Relaxed surfaces of Sb2Se3Te (P21/m)

Miller indices refer to the conventional cell with roughly a = 8.4 Å, b = 4.1 Å, c = 11.6 Å, beta = 117.8°. A slab's termination, or an adsorbate's site, needn't be the most stable one. Unless it was free, the lattice is the bulk crystal's, which may come from another functional.

A (101) slab (12 Sb, 18 Se and 6 Te atoms), relaxed in r2SCAN+rVV10 with the first 12 atoms held:
36
Lattice="4.0683 0 0 0 17.2014 0 0 0 27.3331" pbc="T T F"
Sb 1.017 16.957 12.143
Sb 1.017 12.263 12.326
Se 3.051 14.454 12.412
Se 3.051 10.368 12.555
Se 3.051 1.432 12.744
Te 3.051 5.821 13.633
Te 1.017 3.85 13.7
Se 1.017 8.24 14.589
Se 1.017 16.505 14.778
Se 1.017 12.419 14.921
Sb 3.051 14.61 15.007
Sb 3.051 9.916 15.19
Sb 1.017 10.321 7.082
Se 3.051 12.083 7.154
Se 3.051 7.806 7.343
Sb 1.017 5.557 7.376
Se 3.051 3.686 7.541
Te 1.017 14.072 8.79
Te 3.051 16.023 8.879
Se 1.017 1.511 9.546
Se 1.017 9.993 9.648
Se 1.017 5.861 9.932
Sb 3.051 8.008 9.907
Sb 3.051 3.11 10.212
Sb 1.017 6.561 17.121
Sb 1.017 1.663 17.426
Se 3.051 3.81 17.401
Se 3.051 16.88 17.685
Se 3.051 8.161 17.787
Te 1.017 10.85 18.454
Te 3.051 12.801 18.543
Se 1.017 5.986 19.792
Se 1.017 1.865 19.99
Sb 3.051 4.115 19.957
Se 1.017 14.79 20.179
Sb 3.051 16.552 20.251

A (100) slab (8 Sb, 12 Se and 4 Te atoms), relaxed in r2SCAN+rVV10 with the first 8 atoms held:
24
Lattice="4.0683 0 0 0 11.6157 0 0 0 28.1117" pbc="T T F"
Sb 1.017 7.742 11.38
Se 1.017 2.45 11.933
Se 3.051 8.996 12.644
Sb 3.051 4.391 12.954
Se 1.017 6.199 13.563
Te 1.017 10.767 14.548
Te 3.051 0.959 15.337
Se 3.051 5.527 16.322
Te 1.017 6.747 7.314
Te 3.051 8.527 8.096
Se 3.051 1.68 8.779
Sb 1.017 3.462 9.541
Se 1.017 10.416 9.764
Se 3.051 5.361 10.556
Sb 3.051 0.123 10.947
Sb 1.017 7.361 17.005
Se 1.017 2.692 17.312
Se 3.051 9.262 18.011
Sb 3.051 4.095 18.505
Sb 1.017 0.272 19.001
Se 1.017 6.281 19.363
Se 3.051 1.356 20.335
Sb 3.051 8.413 20.429
Se 1.017 10.093 21.168

A (001) slab (8 Sb, 12 Se and 4 Te atoms), relaxed in r2SCAN+rVV10 with the first 14 atoms held:
24
Lattice="4.0683 0 0 0 8.3763 0 0 0 34.1489" pbc="T T F"
Se 1.017 0.661 11.951
Sb 1.017 4.17 12.518
Sb 3.051 7.654 13.266
Se 3.051 2.787 13.833
Se 1.017 5.846 14.506
Sb 3.051 3.999 16.216
Se 1.017 2.295 16.735
Te 3.051 8.161 17.414
Te 1.017 6.62 18.644
Se 3.051 4.109 19.322
Sb 1.017 2.405 19.841
Se 3.051 0.558 21.552
Se 1.017 3.617 22.224
Sb 1.017 7.126 22.791
Te 3.051 5.009 7.727
Se 3.051 0.827 8.672
Te 1.017 3.317 8.713
Sb 1.017 7.717 9.652
Se 3.051 5.974 11.297
Sb 3.051 2.218 23.548
Se 3.051 5.721 24.153
Se 1.017 0.435 24.746
Sb 3.051 6.809 26.529
Se 1.017 5.273 27.274

A (102) slab (12 Sb, 18 Se and 6 Te atoms), relaxed in r2SCAN+rVV10 with the first 20 atoms held:
36
Lattice="4.0683 0 0 0 24.4372 0 0 0 25.7472" pbc="T T F"
Sb 1.017 18.334 10.661
Se 1.017 6.861 10.788
Te 3.051 0.139 10.879
Se 3.051 20.098 10.907
Se 1.017 2.702 11.319
Te 1.017 22.661 11.347
Se 3.051 15.939 11.437
Sb 3.051 4.466 11.564
Sb 1.017 13.777 11.802
Se 3.051 11.969 12.414
Se 1.017 18.431 13.333
Sb 3.051 16.624 13.946
Sb 1.017 1.497 14.183
Se 1.017 14.461 14.31
Se 3.051 3.261 14.428
Te 3.051 7.739 14.4
Se 1.017 10.302 14.84
Te 1.017 5.824 14.869
Se 3.051 23.539 14.959
Sb 3.051 12.067 15.086
Sb 1.017 10.908 7.181
Se 3.051 12.618 7.154
Se 3.051 8.317 7.913
Sb 1.017 6.158 8.308
Se 3.051 4.335 8.871
Se 1.017 10.872 9.787
Sb 3.051 8.999 10.389
Sb 1.017 21.422 15.325
Se 3.051 19.514 15.94
Se 1.017 1.625 16.907
Sb 3.051 24.265 17.44
Te 3.051 15.612 17.732
Se 1.017 22.049 17.831
Te 1.017 13.678 17.989
Sb 3.051 19.653 18.524
Se 1.017 17.904 18.787

A (100) slab (16 Sb, 24 Se and 8 Te atoms), relaxed in r2SCAN+rVV10 with the first 24 atoms held:
48
Lattice="4.0683 0 0 0 23.2314 0 0 0 29.8858" pbc="T T F"
Sb 1.017 7.742 11.38
Sb 1.017 19.358 11.38
Se 1.017 2.45 11.933
Se 1.017 14.066 11.933
Se 3.051 8.996 12.644
Se 3.051 20.612 12.644
Sb 3.051 4.391 12.954
Sb 3.051 16.006 12.954
Se 1.017 6.199 13.563
Se 1.017 17.815 13.563
Te 1.017 10.767 14.548
Te 1.017 22.383 14.548
Te 3.051 0.959 15.337
Te 3.051 12.574 15.337
Se 3.051 5.527 16.322
Se 3.051 17.142 16.322
Sb 1.017 7.335 16.932
Sb 1.017 18.951 16.932
Se 1.017 2.73 17.241
Se 1.017 14.346 17.241
Se 3.051 9.276 17.953
Se 3.051 20.891 17.953
Sb 3.051 3.984 18.506
Sb 3.051 15.6 18.506
Te 1.017 18.377 7.308
Te 3.051 20.161 8.062
Se 3.051 1.616 8.824
Se 3.051 13.303 8.756
Sb 1.017 3.368 9.532
Se 1.017 10.375 9.635
Sb 1.017 15.052 9.552
Se 1.017 22.036 9.782
Se 3.051 5.371 10.551
Se 3.051 17.011 10.567
Sb 3.051 11.624 10.859
Sb 3.051 0.031 11.034
Sb 1.017 11.694 18.852
Sb 1.017 0.102 19.027
Se 1.017 6.355 19.335
Se 1.017 17.946 19.318
Se 3.051 12.921 20.104
Se 3.051 1.351 20.251
Sb 3.051 19.905 20.334
Sb 3.051 8.357 20.354
Se 1.017 10.109 21.062
Se 1.017 21.654 21.129
Te 1.017 14.796 21.824
Te 3.051 16.58 22.578
